Relaxed point defects in Sn3Hf2O10 (Cmmm)

Each is one defect in a periodic cell, named by the atoms that it adds and removes. Nearby atoms may have rearranged, and its site needn't be the most stable one. Unless it was free, the lattice is the bulk crystal's, which may come from another functional.

Sn in place of one O atom (Hf16O79Sn25, charge +6), loosely relaxed in r2SCAN:
120
Lattice="0 6.78 -6.4162 0 -6.78 -6.4162 -16.949 -3.39 0" pbc="T T T"
O -16.915 -4.851 -11.23
Sn -14.935 -2.115 -11.231
O -3.39 -2.115 -11.229
O -10.16 -1.877 -11.23
O -6.822 -1.25 -11.229
Sn -3.435 -0.054 -11.23
O -0.003 1.178 -11.231
O -15.354 -0.447 -9.903
O -14.956 -3.32 -9.655
O -12.226 -3.282 -9.709
O -1.335 -3.451 -9.647
O -5.442 -3.366 -9.615
Sn -3.407 -3.434 -9.627
O -8.071 -3.271 -9.621
Hf -10.026 -3.041 -9.55
Sn -0.124 -0.28 -9.558
O -2.1 -0.109 -9.63
O -4.709 0.003 -9.614
O -11.518 0.141 -9.649
O -8.91 0.123 -9.561
Hf -6.763 0.061 -9.615
Sn -13.476 0.336 -9.46
O -13.696 -5.364 -8.209
Hf -10.173 -6.545 -8.054
O -10.205 -4.509 -8.08
Sn -0.095 -3.592 -8.071
Sn -13.551 -3.3 -8.105
O -13.442 -1.239 -8.079
O -0.023 1.156 -8.063
O -6.768 -5.399 -8.026
O -16.829 -4.918 -7.953
O -3.342 -4.753 -8.013
Hf -6.733 -3.329 -8
O -3.345 -2.124 -8.009
O -6.788 -1.256 -8.014
Sn -3.392 -0.049 -8.007
Hf -10.173 0.235 -7.989
O -6.767 1.381 -8.016
O -3.34 2.028 -8.03
O -10.206 2.272 -7.961
Sn -0.098 3.188 -7.97
Hf -6.733 3.451 -8.043
O -10.282 -1.856 -7.938
O -13.697 1.418 -7.835
Sn -13.477 -6.444 -6.583
O -8.91 -6.659 -6.481
O -14.858 -3.408 -6.465
O -12.29 -3.449 -6.456
O -8.868 0.125 -6.451
Hf -10.024 3.74 -6.493
Sn -0.124 6.5 -6.486
O -2.1 -6.889 -6.413
O -4.709 -6.779 -6.43
Hf -6.762 -6.719 -6.428
O -11.519 -6.64 -6.394
Sn -16.93 -3.481 -6.419
O -1.253 -3.494 -6.435
O -5.46 -3.355 -6.38
Sn -3.421 -3.438 -6.416
Hf -10.172 -3.282 -6.421
O -8.133 -3.313 -6.438
O -15.685 -0.217 -6.447
Sn -13.662 -0.122 -6.403
O -2.019 -0.09 -6.431
O -4.667 -0.029 -6.391
Hf -6.715 0.064 -6.421
Sn -3.408 3.346 -6.416
O -1.336 3.33 -6.393
O -5.442 3.414 -6.428
O -14.957 3.463 -6.391
O -8.07 3.51 -6.423
O -12.228 3.499 -6.337
O -15.36 -7.224 -6.15
O -11.609 0.395 -6.237
Hf -10.088 -6.6 -4.813
O -13.605 -5.484 -4.814
O -6.851 -5.41 -4.814
O -16.785 -4.801 -4.814
O -3.319 -4.756 -4.814
O -10.203 -4.566 -4.814
Sn -13.579 -3.396 -4.815
Sn -0.121 -3.379 -4.813
Hf -6.818 -3.331 -4.814
O -16.931 -2.194 -4.814
O -3.251 -2.135 -4.814
O -10.267 -1.944 -4.813
O -13.513 -1.382 -4.815
O -6.872 -1.249 -4.813
Hf -9.978 0.021 -4.813
Sn -3.318 -0.044 -4.814
O -13.901 1.206 -4.815
O -6.801 1.383 -4.814
O -3.359 2.026 -4.814
Sn -12.202 2.171 -4.813
O -10.194 2.274 -4.814
Sn -0.045 3.241 -4.812
Hf -6.708 3.454 -4.813
O -11.608 0.394 -3.391
Sn -16.93 -3.482 -3.209
O -12.29 -3.451 -3.172
O -1.252 -3.495 -3.192
O -14.858 -3.409 -3.165
O -5.46 -3.356 -3.246
Sn -3.421 -3.439 -3.212
Hf -10.172 -3.283 -3.206
O -8.133 -3.313 -3.189
O -15.684 -0.218 -3.179
Sn -13.661 -0.122 -3.228
O -2.019 -0.091 -3.197
O -4.668 -0.029 -3.237
O -8.868 0.126 -3.175
Hf -6.715 0.064 -3.205
O -16.829 -4.919 -1.675
O -10.282 -1.856 -1.69
O -3.344 -2.124 -1.619
O -6.788 -1.256 -1.613
Sn -3.392 -0.049 -1.621
O -0.025 1.155 -1.565
Sn -13.553 -3.3 -1.526
O -13.442 -1.238 -1.55

Sn in place of one O atom (Hf16O79Sn25, charge +3, atomic moments summing to 0.9 μB), loosely relaxed in r2SCAN:
120
Lattice="0 6.78 -6.4162 0 -6.78 -6.4162 -16.949 -3.39 0" pbc="T T T"
Sn -13.546 -3.502 -11.229
O -10.187 -2.14 -11.229
O -3.329 -2.047 -11.229
O -13.577 -1.447 -11.229
O -6.771 -1.315 -11.229
O -0.045 -1.266 -11.229
Sn -3.434 -0.029 -11.228
O -15.567 -0.007 -9.679
O -14.913 -3.478 -9.625
O -12.281 -3.457 -9.598
Hf -10.168 -3.454 -9.624
O -8.097 -3.416 -9.627
O -5.442 -3.359 -9.625
Sn -3.388 -3.359 -9.623
O -1.308 -3.36 -9.593
Sn -13.461 -0.26 -9.553
O -11.475 -0.12 -9.625
O -8.863 -0.042 -9.615
Hf -6.808 0.001 -9.624
O -4.704 0.067 -9.646
O -2.038 0.119 -9.649
Sn -16.939 -3.556 -9.527
O -16.874 -2.056 -8.078
O -3.361 -1.97 -8.061
O -13.556 1.188 -8.06
Sn -0.003 3.403 -8.081
Hf -10.159 -6.848 -8.043
O -13.556 -5.592 -7.981
O -6.793 -5.463 -8.02
O -10.189 -4.776 -8.02
O -3.415 -4.628 -7.998
Sn -13.593 -3.548 -7.999
Hf -6.78 -3.392 -8.039
Sn -0.003 -3.377 -7.961
O -10.176 -2.139 -8.018
O -6.778 -1.319 -8.022
Hf -10.159 -0.068 -7.998
Sn -3.432 0.098 -8.03
O -6.793 1.317 -8.021
O -10.189 2.004 -8.022
O -3.415 2.152 -8.044
Hf -6.78 3.388 -8.003
O -13.677 -1.481 -7.933
O -0.057 -1.319 -7.889
Sn -13.461 -7.04 -6.489
Sn -3.447 -3.241 -6.458
Sn -16.939 3.223 -6.515
O -11.475 -6.9 -6.417
O -15.567 -6.788 -6.361
O -8.863 -6.822 -6.427
Hf -6.808 -6.779 -6.418
O -4.704 -6.714 -6.395
O -2.038 -6.661 -6.391
O -12.251 -3.461 -6.442
Hf -10.127 -3.457 -6.425
O -8.089 -3.405 -6.423
O -5.454 -3.388 -6.401
O -1.37 -3.396 -6.418
O -11.541 -0.091 -6.43
Sn -13.592 -0.046 -6.416
O -8.889 -0.05 -6.394
Hf -6.818 -0.001 -6.414
O -4.736 0.029 -6.429
O -15.663 0.079 -6.448
O -2.137 0.147 -6.431
Sn -0.123 0.174 -6.423
O -14.913 3.301 -6.418
O -12.28 3.323 -6.444
Hf -10.168 3.326 -6.418
O -8.097 3.364 -6.414
O -5.442 3.42 -6.417
Sn -3.388 3.422 -6.418
O -1.308 3.422 -6.449
O -14.966 -3.71 -6.249
Hf -10.128 -6.85 -4.813
O -13.541 -5.592 -4.813
Sn -15.566 -5.486 -4.812
O -6.803 -5.461 -4.813
O -10.192 -4.776 -4.812
O -3.143 -4.654 -4.813
Sn -0.968 -4.59 -4.813
Hf -6.8 -3.388 -4.813
Sn -13.41 -3.337 -4.813
O -10.229 -2.146 -4.813
O -16.903 -1.972 -4.813
O -3.411 -2 -4.813
O -13.674 -1.353 -4.813
O -6.782 -1.32 -4.813
O -0.318 -1.154 -4.813
Hf -10.223 -0.064 -4.813
Sn -3.457 0.073 -4.812
O -13.581 1.248 -4.813
O -6.783 1.318 -4.813
O -10.227 2.009 -4.813
O -3.389 2.124 -4.813
Hf -6.774 3.388 -4.813
Sn -0.016 3.446 -4.813
O -14.966 -3.71 -3.377
O -12.251 -3.46 -3.184
Hf -10.127 -3.457 -3.2
O -8.089 -3.405 -3.203
O -5.454 -3.388 -3.225
O -1.37 -3.396 -3.209
Sn -3.447 -3.241 -3.168
O -11.541 -0.091 -3.195
Sn -13.592 -0.046 -3.21
O -8.889 -0.049 -3.232
Hf -6.818 -0.001 -3.212
O -4.736 0.029 -3.196
O -15.662 0.078 -3.178
O -2.137 0.147 -3.194
Sn -0.123 0.175 -3.204
O -13.677 -1.481 -1.693
O -0.058 -1.318 -1.737
Sn -13.593 -3.548 -1.627
O -10.176 -2.139 -1.607
O -3.362 -1.97 -1.564
O -6.778 -1.319 -1.603
Sn -3.432 0.098 -1.595
O -16.874 -2.057 -1.548

Sn in place of one O atom (Hf16O79Sn25, charge +5, atomic moments summing to 0.8 μB), loosely relaxed in r2SCAN:
120
Lattice="0 6.78 -6.4162 0 -6.78 -6.4162 -16.949 -3.39 0" pbc="T T T"
O -16.934 -4.825 -11.23
O -16.849 -2.18 -11.23
Sn -14.782 -2.103 -11.229
O -3.37 -2.105 -11.231
O -10.168 -1.903 -11.23
O -6.822 -1.254 -11.23
Sn -3.422 -0.041 -11.23
O -15.515 -0.294 -9.768
O -12.195 -3.344 -9.679
O -5.431 -3.362 -9.617
Sn -3.383 -3.422 -9.623
O -1.315 -3.447 -9.617
O -14.949 -3.327 -9.638
O -8.061 -3.28 -9.623
Sn -0.096 -0.233 -9.567
O -2.087 -0.072 -9.636
O -4.71 0 -9.618
O -11.538 0.129 -9.646
O -8.918 0.103 -9.57
Hf -6.765 0.058 -9.618
Hf -10.019 -3.065 -9.547
Sn -13.523 0.261 -9.487
O -13.669 -5.406 -8.184
O -10.179 -4.53 -8.071
Sn -13.559 -3.347 -8.097
O -13.46 -1.28 -8.085
O -0.025 1.181 -8.056
Hf -10.188 -6.565 -8.045
O -6.77 -5.401 -8.023
O -16.849 -4.878 -7.959
O -3.376 -4.742 -8.015
Sn -0.038 -3.558 -8.028
Hf -6.722 -3.33 -8.002
O -3.36 -2.106 -8.012
O -6.79 -1.258 -8.016
Sn -3.386 -0.034 -8.013
Hf -10.188 0.216 -7.997
O -6.77 1.379 -8.02
O -3.376 2.038 -8.03
O -10.179 2.25 -7.972
Sn -0.037 3.222 -8.016
Hf -6.722 3.45 -8.042
O -10.276 -1.877 -7.939
O -13.67 1.374 -7.86
Sn -13.523 -6.52 -6.557
O -8.918 -6.678 -6.473
O -12.281 -3.455 -6.452
O -14.859 -3.414 -6.456
O -8.868 0.112 -6.459
Hf -10.019 3.715 -6.496
Sn -0.096 6.548 -6.477
O -2.087 -6.852 -6.409
O -4.71 -6.78 -6.426
O -11.539 -6.653 -6.396
Hf -6.765 -6.722 -6.425
Sn -16.937 -3.455 -6.42
O -1.293 -3.485 -6.433
Sn -3.415 -3.424 -6.417
Hf -10.172 -3.3 -6.418
O -8.127 -3.315 -6.44
O -5.46 -3.348 -6.38
O -15.674 -0.194 -6.438
Sn -13.656 -0.146 -6.409
O -2.031 -0.067 -6.431
O -4.675 -0.019 -6.395
Hf -6.715 0.062 -6.424
O -1.315 3.334 -6.426
O -12.195 3.434 -6.365
O -5.431 3.419 -6.426
Sn -3.383 3.358 -6.421
O -14.949 3.454 -6.405
O -8.061 3.499 -6.421
O -15.516 -7.073 -6.277
O -11.597 0.363 -6.241
Hf -10.118 -6.622 -4.813
O -13.633 -5.505 -4.814
O -6.851 -5.411 -4.814
O -16.843 -4.77 -4.814
O -3.344 -4.744 -4.814
O -10.193 -4.586 -4.814
Sn -13.58 -3.417 -4.814
Sn -0.137 -3.368 -4.814
Hf -6.817 -3.332 -4.813
O -16.933 -2.167 -4.814
O -3.28 -2.115 -4.814
O -10.252 -1.961 -4.813
O -13.497 -1.4 -4.814
O -6.877 -1.249 -4.813
Hf -9.972 0.006 -4.813
Sn -3.325 -0.031 -4.814
O -13.882 1.186 -4.814
O -6.803 1.38 -4.814
O -3.355 2.04 -4.814
Sn -12.184 2.149 -4.813
O -10.174 2.25 -4.813
Sn -0.053 3.27 -4.814
Hf -6.693 3.452 -4.814
O -11.597 0.363 -3.386
Sn -16.938 -3.455 -3.208
O -12.281 -3.457 -3.176
O -1.293 -3.485 -3.195
O -14.859 -3.414 -3.172
Sn -3.415 -3.424 -3.212
Hf -10.172 -3.3 -3.209
O -8.127 -3.315 -3.188
O -5.46 -3.348 -3.247
O -15.674 -0.194 -3.189
Sn -13.656 -0.146 -3.218
O -2.031 -0.067 -3.197
O -4.675 -0.019 -3.234
O -8.869 0.112 -3.167
Hf -6.715 0.062 -3.203
O -16.849 -4.878 -1.669
O -10.276 -1.877 -1.688
O -3.36 -2.106 -1.616
O -6.79 -1.258 -1.611
Sn -3.386 -0.034 -1.616
O -0.025 1.181 -1.572
Sn -13.559 -3.347 -1.531
O -13.459 -1.28 -1.543
